Relaxed structures from a DFT study of B on Si's site next to interstitial H in Si2N2O (Cmc21)

They can include metastable forms and reference structures, such as a clean host or a free molecule. Learned potentials proposed many of the starting structures, and made any amorphous part.

A periodic cell (BHN64O32Si63, charge +1, net moment 1 μB), relaxed in HSE06:
161
Lattice="-4.4433 -8.2584 -9.7141 4.4433 8.2584 -9.7141 13.33 2.7528 0" pbc="T T T"
N 1.964 -0.681 -17.771
N 11.401 2.055 -17.764
N 6.387 2.086 -17.746
O 8.886 1.154 -17.239
O 13.338 3.877 -17.242
Si 1.58 0.832 -16.991
Si 7.311 0.839 -16.998
Si 10.456 0.823 -17.002
Si 11.761 3.57 -17.003
N 2.499 -2.077 -15.329
N 1.966 0.671 -15.329
N 6.932 0.701 -15.325
N 10.841 0.674 -15.331
N 2.469 3.429 -15.324
N 11.369 3.426 -15.334
N 6.385 3.47 -15.305
O 0.003 -1.141 -14.816
O 8.873 -1.135 -14.804
O 4.447 1.629 -14.793
O 8.871 4.356 -14.763
Si 1.576 -0.832 -14.566
Si 7.302 -0.808 -14.57
Si 10.447 -0.826 -14.571
Si 2.87 1.927 -14.564
Si 11.758 1.921 -14.573
Si 6.02 1.953 -14.564
Si 10.451 4.67 -14.569
Si 7.309 4.708 -14.529
N 2.488 -3.434 -12.9
N 6.444 -3.42 -12.899
N 1.954 -0.683 -12.897
N 6.918 -0.65 -12.9
N 10.83 -0.694 -12.898
N 2.487 2.07 -12.895
N 6.421 2.133 -12.898
N 11.38 2.07 -12.901
N 10.809 4.824 -12.892
N 6.891 4.951 -12.852
N 15.266 7.573 -12.896
O -0.007 -4.37 -12.379
O 4.45 -1.633 -12.392
O 8.89 1.146 -12.379
O 4.425 3.911 -12.376
O 13.324 3.897 -12.393
O 8.74 6.576 -12.378
B 7.365 6.247 -12.206
Si 10.344 6.32 -12.152
Si -1.573 -4.68 -12.137
Si 1.571 -4.677 -12.143
Si 2.875 -1.928 -12.143
Si 6.026 -1.916 -12.143
Si 1.566 0.825 -12.142
Si 10.461 0.825 -12.144
Si 7.312 0.856 -12.145
Si 2.853 3.579 -12.139
Si 6.003 3.638 -12.149
Si 11.751 3.584 -12.148
N -1.964 -4.829 -10.471
N 1.948 -4.824 -10.471
N 6.971 -4.831 -10.466
N 2.506 -2.075 -10.47
N 6.401 -2.069 -10.472
N 1.943 0.676 -10.47
N 6.93 0.703 -10.474
N 10.844 0.682 -10.473
N 2.469 3.43 -10.468
N 11.393 3.438 -10.47
N 6.362 3.472 -10.472
N 10.753 6.202 -10.468
N 7.105 6.254 -10.523
N 11.348 8.938 -10.469
N 15.252 8.932 -10.468
H 8.001 6.705 -10.295
O 4.458 -3.909 -9.962
O 8.883 -1.127 -9.966
O 4.432 1.626 -9.961
O 4.461 7.038 -10.006
O 13.293 7.099 -9.963
O -0.009 -6.653 -9.947
O 0.006 -1.154 -9.947
O 8.898 4.328 -9.928
Si -1.571 -6.313 -9.694
Si 1.567 -6.323 -9.704
Si 2.883 -3.587 -9.719
Si 6.03 -3.582 -9.719
Si 1.578 -0.834 -9.716
Si 7.311 -0.812 -9.72
Si 10.454 -0.818 -9.713
Si 2.856 1.925 -9.715
Si 6 1.938 -9.718
Si 11.765 1.924 -9.714
Si 7.337 4.626 -9.705
Si 10.476 4.672 -9.707
Si 11.722 7.432 -9.72
Si 14.867 7.419 -9.713
Si 5.987 7.454 -9.705
Si 16.201 10.158 -9.724
N 6.393 2.086 -8.051
N 6.914 4.839 -8.062
N -1.951 -6.179 -8.032
N 2.502 -3.436 -8.048
N 6.409 -3.439 -8.05
N 1.959 -0.686 -8.041
N 6.94 -0.674 -8.047
N 10.83 -0.678 -8.042
N 2.496 2.066 -8.036
N 11.382 2.073 -8.042
N 10.857 4.828 -8.039
N 11.367 7.589 -8.042
N 15.257 7.568 -8.043
O 8.885 6.629 -7.556
O -0.004 -4.348 -7.507
O 4.458 -1.613 -7.546
O 8.884 1.156 -7.511
O 4.43 3.907 -7.512
O 13.341 3.884 -7.508
Si -1.578 -4.667 -7.273
Si 1.573 -4.662 -7.272
Si 2.891 -1.932 -7.307
Si 6.029 -1.93 -7.295
Si 1.582 0.817 -7.286
Si 7.31 0.833 -7.286
Si 10.458 0.831 -7.284
Si 2.856 3.579 -7.286
Si 6.002 3.584 -7.285
Si 11.766 3.575 -7.28
Si 7.315 6.328 -7.278
Si 10.465 6.335 -7.284
N 2.514 -2.07 -5.632
N 6.384 -2.085 -5.621
N 1.953 0.662 -5.597
N 6.915 0.677 -5.619
N 10.85 0.67 -5.615
N 2.469 3.424 -5.613
N 6.403 3.435 -5.621
N 11.399 3.424 -5.605
N 10.832 6.193 -5.612
O 8.857 -1.127 -5.057
O 4.436 1.621 -5.102
O 8.902 4.358 -5.076
O 0.017 -1.168 -4.951
Si 1.596 -0.858 -4.887
Si 2.867 1.928 -4.866
Si 6.013 1.93 -4.862
Si 7.324 4.673 -4.852
Si 10.478 4.679 -4.853
Si 7.274 -0.83 -4.849
Si 10.439 -0.832 -4.85
Si 11.745 1.913 -4.836
N 2.08 -0.762 -3.151
N 6.819 -0.682 -3.191
N 2.498 2.04 -3.18
N 6.378 2.077 -3.19
N 11.315 2.068 -3.181
O 8.839 1.086 -2.672
O 13.353 3.736 -2.699
Si 1.591 0.824 -2.399
Si 7.26 0.81 -2.43
Si 10.415 0.809 -2.425
Si 11.747 3.555 -2.431
N 1.945 0.685 -0.737

A periodic cell (BHN64O32Si63), relaxed in HSE06:
161
Lattice="-4.4433 -8.2584 -9.7141 4.4433 8.2584 -9.7141 13.33 2.7528 0" pbc="T T T"
N 1.963 -0.679 -17.76
N 6.389 2.075 -17.753
N 11.373 2.07 -17.754
O 8.879 1.147 -17.221
O 13.327 3.882 -17.23
Si 1.573 0.825 -17.003
Si 7.305 0.832 -16.99
Si 10.454 0.831 -16.992
Si 11.758 3.564 -16.979
N 2.466 3.443 -15.359
N 2.496 -2.075 -15.328
N 1.938 0.678 -15.33
N 6.925 0.687 -15.316
N 10.839 0.694 -15.327
N 6.378 3.442 -15.333
N 11.383 3.413 -15.298
O 4.414 1.62 -14.866
O 0.007 -1.161 -14.803
O 8.878 4.339 -14.788
O 8.912 -1.113 -14.695
Si 1.578 -0.831 -14.571
Si 2.847 1.939 -14.594
Si 5.978 1.935 -14.587
Si 7.302 4.681 -14.574
Si 10.457 4.663 -14.566
Si 7.327 -0.813 -14.547
Si 10.488 -0.768 -14.498
Si 11.765 1.898 -14.539
N 2.509 -3.44 -12.899
N 6.406 -3.437 -12.902
N 1.966 -0.682 -12.901
N 6.905 -0.673 -12.886
N 10.984 -0.567 -12.853
N 2.486 2.083 -12.915
N 6.274 2.088 -12.9
N 6.92 4.823 -12.901
N 10.83 4.775 -12.89
N 15.252 7.581 -12.915
N 11.421 1.964 -12.838
H 8.952 2.144 -12.635
O 8.761 1.217 -12.49
O 0.035 -4.396 -12.365
O 4.45 -1.622 -12.365
O 13.33 3.872 -12.387
O 4.403 3.963 -12.361
O 8.894 6.616 -12.393
Si 7.204 0.848 -12.152
Si -1.544 -4.67 -12.139
Si 1.606 -4.694 -12.139
Si 2.876 -1.931 -12.14
Si 6.021 -1.939 -12.133
B 11.061 0.717 -12.113
Si 1.58 0.826 -12.148
Si 11.762 3.527 -12.132
Si 2.839 3.592 -12.148
Si 5.964 3.605 -12.139
Si 7.316 6.331 -12.147
Si 10.466 6.301 -12.142
N 11 0.658 -10.638
N -1.951 -4.839 -10.483
N 1.978 -4.834 -10.468
N 6.941 -4.832 -10.472
N 2.502 -2.074 -10.468
N 6.424 -2.082 -10.466
N 1.966 0.688 -10.477
N 6.885 0.686 -10.474
N 2.462 3.438 -10.477
N 6.382 3.441 -10.476
N 11.388 3.437 -10.465
N 6.941 6.186 -10.475
N 10.833 6.179 -10.469
N 11.367 8.93 -10.472
N 15.28 8.94 -10.475
O 8.903 -1.045 -9.999
O 8.885 4.35 -9.956
O 0 -6.643 -9.949
O 4.459 -3.888 -9.941
O 0.032 -1.114 -9.936
O 4.425 1.642 -9.938
O 4.446 7.109 -9.943
O 13.319 7.123 -9.947
Si 10.492 -0.783 -9.805
Si -1.577 -6.334 -9.717
Si 1.574 -6.334 -9.712
Si 2.883 -3.58 -9.709
Si 6.035 -3.585 -9.705
Si 1.602 -0.816 -9.711
Si 7.324 -0.81 -9.726
Si 2.852 1.945 -9.707
Si 5.997 1.94 -9.706
Si 11.779 1.921 -9.748
Si 7.312 4.677 -9.716
Si 10.46 4.672 -9.712
Si 6.02 7.429 -9.716
Si 11.746 7.429 -9.71
Si 14.892 7.439 -9.711
Si 16.201 10.179 -9.711
N -1.964 -6.182 -8.05
N 10.843 -0.654 -8.108
N 11.359 2.069 -8.081
N 2.493 -3.428 -8.04
N 6.405 -3.444 -8.03
N 1.98 -0.667 -8.041
N 6.949 -0.686 -8.047
N 2.475 2.094 -8.033
N 6.387 2.076 -8.039
N 6.933 4.826 -8.045
N 10.839 4.827 -8.042
N 11.375 7.583 -8.038
N 15.274 7.588 -8.041
O -0.01 -4.356 -7.539
O 4.457 -1.618 -7.525
O 8.877 1.15 -7.519
O 4.436 3.902 -7.503
O 13.327 3.872 -7.536
O 8.894 6.642 -7.509
Si -1.591 -4.66 -7.32
Si 1.562 -4.671 -7.293
Si 2.882 -1.922 -7.285
Si 6.03 -1.933 -7.287
Si 1.573 0.833 -7.284
Si 7.306 0.826 -7.286
Si 10.454 0.827 -7.311
Si 2.856 3.599 -7.264
Si 6.012 3.585 -7.279
Si 11.751 3.568 -7.304
Si 7.319 6.332 -7.285
Si 10.47 6.333 -7.277
N 2.502 -2.065 -5.613
N 6.39 -2.088 -5.609
N 1.946 0.694 -5.612
N 6.911 0.67 -5.618
N 10.843 0.679 -5.639
N 6.406 3.431 -5.612
N 11.381 3.425 -5.629
N 2.477 3.466 -5.589
N 10.876 6.188 -5.611
O 0.006 -1.145 -5.091
O 8.874 -1.131 -5.118
O 4.432 1.631 -5.088
O 8.902 4.378 -5.103
Si 1.579 -0.818 -4.858
Si 7.302 -0.833 -4.86
Si 10.446 -0.819 -4.876
Si 6.01 1.926 -4.857
Si 11.759 1.92 -4.868
Si 2.856 1.95 -4.857
Si 7.326 4.678 -4.858
Si 10.479 4.68 -4.863
N 1.969 -0.67 -3.189
N 6.938 -0.705 -3.184
N 2.469 2.1 -3.19
N 6.406 2.058 -3.189
N 11.372 2.069 -3.196
O 8.879 1.142 -2.66
O 13.331 3.881 -2.67
Si 1.576 0.835 -2.431
Si 7.31 0.809 -2.428
Si 10.452 0.829 -2.433
Si 11.758 3.571 -2.431
N 1.954 0.676 -0.761

A periodic cell (BHN64O32Si63, charge +1, net moment 1 μB), relaxed in DD-r2SCAN (31.1% exact exchange):
161
Lattice="-4.4162 -8.2106 -9.6588 4.4162 8.2106 -9.6588 13.2486 2.7369 0" pbc="T T T"
N 1.948 -0.678 -17.67
N 11.339 2.041 -17.663
N 6.344 2.073 -17.644
O 8.832 1.151 -17.146
O 13.259 3.857 -17.15
Si 1.572 0.828 -16.895
Si 7.268 0.835 -16.902
Si 10.392 0.82 -16.907
Si 11.692 3.551 -16.908
N 2.49 -2.062 -15.241
N 1.95 0.669 -15.241
N 6.895 0.698 -15.237
N 10.77 0.673 -15.244
N 2.459 3.411 -15.235
N 11.309 3.409 -15.246
N 6.344 3.451 -15.216
O 0.005 -1.137 -14.735
O 8.82 -1.13 -14.724
O 4.42 1.618 -14.716
O 8.82 4.331 -14.692
Si 1.567 -0.827 -14.484
Si 7.259 -0.804 -14.487
Si 10.383 -0.82 -14.49
Si 2.854 1.916 -14.482
Si 5.983 1.941 -14.482
Si 11.689 1.91 -14.491
Si 10.388 4.643 -14.489
Si 7.269 4.679 -14.444
N 2.48 -3.415 -12.826
N 6.4 -3.402 -12.826
N 1.937 -0.68 -12.822
N 10.76 -0.689 -12.824
N 6.883 -0.649 -12.826
N 2.478 2.057 -12.821
N 6.374 2.114 -12.822
N 11.317 2.058 -12.827
N 10.736 4.795 -12.819
N 6.865 4.909 -12.777
N 15.17 7.528 -12.821
O -0.004 -4.338 -12.313
O 4.424 -1.619 -12.325
O 8.836 1.143 -12.312
O 4.4 3.89 -12.309
O 13.243 3.879 -12.328
O 8.685 6.552 -12.311
Si -1.561 -4.647 -12.069
Si 1.562 -4.647 -12.074
Si 2.86 -1.915 -12.074
Si 5.99 -1.904 -12.075
Si 1.555 0.822 -12.074
Si 10.397 0.824 -12.075
Si 7.269 0.851 -12.076
Si 2.84 3.559 -12.07
Si 5.97 3.616 -12.081
Si 11.68 3.567 -12.08
B 7.326 6.195 -12.132
Si 10.278 6.286 -12.084
N 7.065 6.216 -10.458
N -1.945 -4.797 -10.411
N 1.933 -4.793 -10.41
N 6.935 -4.801 -10.406
N 2.497 -2.06 -10.409
N 6.358 -2.055 -10.412
N 1.926 0.675 -10.409
N 6.893 0.701 -10.413
N 10.774 0.682 -10.413
N 2.46 3.413 -10.408
N 11.33 3.421 -10.41
N 6.319 3.452 -10.41
N 10.681 6.169 -10.408
N 11.285 8.89 -10.408
N 15.155 8.883 -10.408
H 7.955 6.666 -10.23
O 4.435 6.997 -9.956
O -0.007 -6.616 -9.894
O 4.432 -3.888 -9.909
O 0.007 -1.15 -9.894
O 8.83 -1.122 -9.914
O 4.405 1.613 -9.909
O 8.844 4.301 -9.876
O 13.212 7.055 -9.911
Si 2.868 -3.566 -9.664
Si 5.994 -3.562 -9.664
Si 1.569 -0.829 -9.661
Si 7.268 -0.808 -9.665
Si 10.39 -0.813 -9.659
Si 2.841 1.914 -9.661
Si 5.962 1.925 -9.664
Si 11.696 1.914 -9.66
Si 10.411 4.645 -9.653
Si 5.951 7.411 -9.652
Si 11.651 7.389 -9.666
Si 14.776 7.376 -9.659
Si 16.104 10.099 -9.67
Si -1.558 -6.276 -9.639
Si 1.559 -6.286 -9.649
Si 7.293 4.597 -9.65
N -1.931 -6.144 -7.985
N 2.493 -3.418 -8
N 6.367 -3.42 -8.003
N 1.943 -0.683 -7.994
N 6.905 -0.672 -8
N 10.76 -0.675 -7.996
N 2.487 2.054 -7.99
N 6.348 2.072 -8.003
N 11.319 2.06 -7.995
N 6.879 4.809 -8.014
N 10.787 4.799 -7.993
N 11.304 7.544 -7.996
N 15.159 7.523 -7.997
O -0.002 -4.32 -7.468
O 4.433 -1.601 -7.507
O 8.831 1.153 -7.473
O 4.404 3.889 -7.474
O 13.26 3.865 -7.47
O 8.832 6.593 -7.519
Si 2.876 -1.92 -7.265
Si 5.994 -1.918 -7.255
Si -1.566 -4.638 -7.232
Si 1.564 -4.634 -7.23
Si 1.573 0.816 -7.247
Si 7.267 0.829 -7.245
Si 10.394 0.828 -7.244
Si 2.84 3.561 -7.246
Si 5.966 3.565 -7.244
Si 11.696 3.556 -7.24
Si 7.273 6.292 -7.238
Si 10.402 6.3 -7.244
N 2.506 -2.055 -5.597
N 6.342 -2.07 -5.589
N 1.938 0.663 -5.565
N 6.879 0.677 -5.586
N 10.779 0.669 -5.583
N 2.461 3.409 -5.581
N 6.359 3.419 -5.588
N 11.336 3.407 -5.572
N 10.762 6.159 -5.58
O 4.41 1.611 -5.078
O 8.848 4.331 -5.052
O 8.804 -1.121 -5.031
O 0.016 -1.162 -4.922
Si 1.584 -0.851 -4.87
Si 7.232 -0.825 -4.822
Si 10.375 -0.827 -4.822
Si 2.852 1.919 -4.84
Si 5.976 1.919 -4.835
Si 11.672 1.902 -4.808
Si 7.282 4.646 -4.825
Si 10.414 4.652 -4.826
N 6.781 -0.679 -3.172
N 2.492 2.031 -3.161
N 6.334 2.064 -3.171
N 11.25 2.055 -3.161
N 2.054 -0.751 -3.132
O 8.785 1.081 -2.662
O 13.271 3.718 -2.687
Si 1.58 0.836 -2.382
Si 7.216 0.807 -2.417
Si 10.35 0.805 -2.412
Si 11.676 3.536 -2.417
N 1.93 0.685 -0.732

A periodic cell (BHN64O32Si63), relaxed in DD-r2SCAN (31.1% exact exchange):
161
Lattice="-4.4162 -8.2106 -9.6588 4.4162 8.2106 -9.6588 13.2486 2.7369 0" pbc="T T T"
N 1.945 -0.678 -17.656
N 11.309 2.056 -17.65
N 6.345 2.061 -17.649
O 8.825 1.143 -17.126
O 13.246 3.861 -17.135
Si 1.562 0.821 -16.905
Si 7.262 0.827 -16.893
Si 10.389 0.826 -16.894
Si 11.687 3.544 -16.882
N 2.457 3.424 -15.268
N 2.486 -2.061 -15.238
N 1.921 0.676 -15.24
N 6.888 0.684 -15.226
N 10.767 0.691 -15.237
N 6.334 3.423 -15.242
N 11.32 3.395 -15.209
O 4.388 1.608 -14.782
O 0.007 -1.157 -14.72
O 8.825 4.311 -14.707
O 8.857 -1.11 -14.616
Si 1.567 -0.828 -14.486
Si 7.283 -0.81 -14.463
Si 2.831 1.926 -14.509
Si 5.941 1.922 -14.502
Si 11.694 1.885 -14.455
Si 10.393 4.635 -14.482
Si 7.259 4.652 -14.49
Si 10.422 -0.765 -14.415
N 2.5 -3.422 -12.823
N 6.362 -3.419 -12.826
N 1.948 -0.68 -12.824
N 6.871 -0.671 -12.81
N 10.91 -0.568 -12.778
N 11.356 1.953 -12.763
N 2.476 2.068 -12.838
N 6.233 2.072 -12.823
N 10.759 4.746 -12.814
N 6.884 4.791 -12.825
N 15.154 7.535 -12.838
H 8.906 2.14 -12.56
O 8.71 1.218 -12.426
O 0.035 -4.368 -12.296
O 4.423 -1.609 -12.298
O 4.377 3.941 -12.294
O 13.249 3.852 -12.318
O 8.84 6.58 -12.325
Si 1.595 -4.666 -12.069
Si -1.533 -4.643 -12.068
Si 2.86 -1.919 -12.07
Si 5.984 -1.927 -12.063
Si 1.57 0.822 -12.078
Si 7.166 0.843 -12.081
Si 11.691 3.508 -12.062
Si 2.823 3.571 -12.077
Si 5.928 3.584 -12.069
Si 7.273 6.294 -12.077
Si 10.402 6.266 -12.072
B 10.99 0.713 -12.041
N 10.925 0.657 -10.571
N -1.933 -4.81 -10.42
N 1.961 -4.804 -10.405
N 6.904 -4.803 -10.409
N 2.493 -2.061 -10.406
N 6.378 -2.068 -10.403
N 1.95 0.685 -10.415
N 6.852 0.684 -10.412
N 2.454 3.42 -10.414
N 6.338 3.422 -10.413
N 11.324 3.419 -10.403
N 10.762 6.145 -10.406
N 6.904 6.151 -10.412
N 11.303 8.88 -10.409
N 15.181 8.889 -10.413
O 0 -6.607 -9.895
O 4.432 -3.868 -9.886
O 0.032 -1.11 -9.883
O 8.848 -1.046 -9.943
O 4.399 1.628 -9.884
O 8.831 4.322 -9.902
O 4.419 7.065 -9.889
O 13.239 7.078 -9.893
Si -1.566 -6.299 -9.661
Si 1.564 -6.299 -9.655
Si 2.867 -3.56 -9.653
Si 1.592 -0.813 -9.655
Si 7.28 -0.807 -9.669
Si 10.426 -0.781 -9.747
Si 2.837 1.933 -9.65
Si 11.708 1.909 -9.691
Si 7.269 4.649 -9.659
Si 10.396 4.644 -9.655
Si 5.983 7.385 -9.659
Si 11.676 7.385 -9.654
Si 14.8 7.395 -9.654
Si 16.103 10.119 -9.654
Si 5.997 -3.565 -9.648
Si 5.961 1.927 -9.65
N 10.771 -0.654 -8.058
N -1.946 -6.149 -8.001
N 2.483 -3.411 -7.992
N 6.361 -3.427 -7.981
N 1.963 -0.665 -7.992
N 6.911 -0.684 -7.998
N 2.466 2.079 -7.984
N 6.343 2.062 -7.99
N 11.295 2.055 -8.031
N 6.896 4.796 -7.996
N 10.768 4.796 -7.993
N 11.311 7.537 -7.989
N 15.175 7.541 -7.992
O -0.01 -4.329 -7.498
O 4.43 -1.607 -7.485
O 8.823 1.145 -7.478
O 4.409 3.881 -7.462
O 13.246 3.852 -7.495
O 8.84 6.606 -7.468
Si -1.581 -4.634 -7.277
Si 10.389 0.822 -7.268
Si 11.681 3.548 -7.261
Si 1.552 -4.644 -7.25
Si 2.866 -1.911 -7.242
Si 5.992 -1.921 -7.244
Si 1.563 0.829 -7.242
Si 7.262 0.821 -7.243
Si 2.84 3.579 -7.221
Si 5.974 3.564 -7.236
Si 7.275 6.296 -7.242
Si 10.405 6.296 -7.234
N 2.492 -2.052 -5.578
N 6.347 -2.075 -5.574
N 1.93 0.691 -5.577
N 6.874 0.668 -5.583
N 10.772 0.677 -5.603
N 2.467 3.447 -5.555
N 6.362 3.412 -5.577
N 11.317 3.407 -5.593
N 10.803 6.153 -5.576
O 0.007 -1.142 -5.064
O 8.82 -1.127 -5.091
O 4.405 1.619 -5.061
O 8.848 4.349 -5.076
Si 1.569 -0.815 -4.829
Si 7.258 -0.829 -4.831
Si 10.382 -0.816 -4.846
Si 2.84 1.938 -4.828
Si 5.973 1.914 -4.828
Si 11.688 1.908 -4.839
Si 7.283 4.65 -4.829
Si 10.414 4.651 -4.834
N 1.952 -0.669 -3.168
N 6.901 -0.703 -3.163
N 6.361 2.044 -3.168
N 2.46 2.085 -3.168
N 11.308 2.054 -3.175
O 13.249 3.86 -2.657
O 8.825 1.137 -2.647
Si 1.566 0.83 -2.416
Si 7.266 0.805 -2.413
Si 10.388 0.824 -2.418
Si 11.687 3.55 -2.416
N 1.937 0.674 -0.754

A periodic cell (BHN64O32Si63), relaxed in r2SCAN:
161
Lattice="-4.4423 -8.2515 -9.7119 4.4423 8.2515 -9.7119 13.327 2.7505 0" pbc="T T T"
N 1.949 -0.683 -17.75
N 6.375 2.069 -17.743
N 11.384 2.064 -17.744
O 8.877 1.167 -17.229
O 13.324 3.899 -17.238
Si 1.57 0.826 -16.997
Si 7.306 0.833 -16.984
Si 10.448 0.832 -16.985
Si 11.758 3.563 -16.974
N 2.509 -2.069 -15.319
N 1.924 0.681 -15.32
N 6.935 0.69 -15.307
N 10.823 0.698 -15.317
N 2.479 3.443 -15.348
N 6.364 3.442 -15.323
N 11.395 3.414 -15.289
O 4.413 1.597 -14.872
O 0.006 -1.181 -14.809
O 8.877 4.315 -14.796
O 8.91 -1.133 -14.704
Si 1.574 -0.834 -14.564
Si 2.85 1.934 -14.587
Si 5.973 1.93 -14.58
Si 7.303 4.673 -14.568
Si 10.453 4.656 -14.561
Si 7.328 -0.815 -14.541
Si 10.483 -0.77 -14.493
Si 11.764 1.894 -14.533
N 2.523 -3.441 -12.89
N 6.392 -3.438 -12.893
N 1.952 -0.686 -12.891
N 6.92 -0.675 -12.877
N 2.498 2.077 -12.905
N 6.26 2.08 -12.89
N 6.933 4.813 -12.892
N 10.815 4.768 -12.881
N 15.236 7.57 -12.905
N 10.967 -0.571 -12.845
N 11.428 1.962 -12.83
H 8.95 2.167 -12.631
O 8.763 1.233 -12.504
O 0.036 -4.371 -12.374
O 4.45 -1.598 -12.375
O 13.327 3.888 -12.394
O 4.403 3.98 -12.37
O 8.892 6.63 -12.402
Si -1.54 -4.664 -12.133
Si 1.603 -4.687 -12.134
Si 2.88 -1.927 -12.135
Si 6.018 -1.934 -12.128
B 11.053 0.716 -12.105
Si 1.577 0.828 -12.143
Si 7.21 0.85 -12.147
Si 11.761 3.527 -12.127
Si 2.842 3.591 -12.143
Si 5.96 3.603 -12.134
Si 7.318 6.327 -12.142
Si 10.461 6.299 -12.137
N 10.983 0.661 -10.628
N -1.935 -4.832 -10.474
N 1.965 -4.826 -10.459
N 6.953 -4.825 -10.463
N 2.516 -2.069 -10.46
N 6.409 -2.076 -10.457
N 1.953 0.691 -10.469
N 6.901 0.69 -10.466
N 2.477 3.439 -10.468
N 6.367 3.442 -10.467
N 11.399 3.438 -10.456
N 6.953 6.184 -10.466
N 10.818 6.177 -10.46
N 11.379 8.926 -10.463
N 15.263 8.936 -10.467
O 0 -6.659 -9.958
O 8.901 -1.069 -10.007
O 8.883 4.325 -9.965
O 4.445 7.082 -9.952
O 13.317 7.095 -9.956
O 4.458 -3.906 -9.95
O 0.033 -1.134 -9.946
O 4.425 1.617 -9.947
Si 10.487 -0.787 -9.799
Si -1.573 -6.333 -9.712
Si 1.572 -6.332 -9.707
Si 2.886 -3.58 -9.705
Si 6.031 -3.584 -9.7
Si 1.6 -0.819 -9.707
Si 7.325 -0.813 -9.721
Si 2.856 1.941 -9.702
Si 5.994 1.935 -9.701
Si 11.779 1.917 -9.742
Si 7.313 4.67 -9.711
Si 10.455 4.665 -9.707
Si 6.016 7.42 -9.711
Si 11.747 7.42 -9.706
Si 14.886 7.43 -9.706
Si 16.201 10.168 -9.706
N 10.827 -0.659 -8.099
N 11.37 2.063 -8.072
N -1.949 -6.182 -8.042
N 2.506 -3.43 -8.032
N 6.391 -3.446 -8.022
N 1.967 -0.671 -8.033
N 6.96 -0.689 -8.039
N 2.489 2.088 -8.025
N 6.373 2.07 -8.03
N 6.945 4.818 -8.036
N 10.823 4.818 -8.034
N 11.387 7.572 -8.03
N 15.257 7.577 -8.033
O -0.01 -4.333 -7.548
O 4.456 -1.597 -7.535
O 8.875 1.169 -7.529
O 4.435 3.919 -7.512
O 13.324 3.889 -7.545
O 8.893 6.657 -7.518
Si -1.588 -4.655 -7.316
Si 1.559 -4.665 -7.289
Si 2.885 -1.918 -7.281
Si 6.026 -1.929 -7.283
Si 1.571 0.835 -7.28
Si 7.307 0.827 -7.282
Si 10.449 0.828 -7.307
Si 2.859 3.598 -7.26
Si 6.008 3.584 -7.275
Si 11.752 3.568 -7.299
Si 7.32 6.329 -7.281
Si 10.465 6.33 -7.273
N 2.515 -2.06 -5.606
N 6.376 -2.083 -5.602
N 1.933 0.696 -5.605
N 6.924 0.673 -5.61
N 10.827 0.682 -5.631
N 6.392 3.432 -5.604
N 11.392 3.426 -5.621
N 2.49 3.466 -5.583
N 10.86 6.186 -5.603
O 0.007 -1.165 -5.101
O 8.872 -1.151 -5.128
O 4.431 1.609 -5.098
O 8.9 4.353 -5.113
Si 1.577 -0.82 -4.855
Si 7.303 -0.835 -4.856
Si 10.441 -0.822 -4.872
Si 2.859 1.946 -4.854
Si 6.007 1.922 -4.853
Si 11.759 1.916 -4.864
Si 7.328 4.671 -4.855
Si 10.474 4.673 -4.859
N 1.956 -0.675 -3.182
N 6.95 -0.708 -3.177
N 2.482 2.093 -3.183
N 6.391 2.052 -3.182
N 11.383 2.063 -3.189
O 8.877 1.161 -2.671
O 13.328 3.897 -2.681
Si 1.573 0.835 -2.428
Si 7.311 0.81 -2.425
Si 10.447 0.83 -2.43
Si 11.759 3.57 -2.428
N 1.94 0.679 -0.755
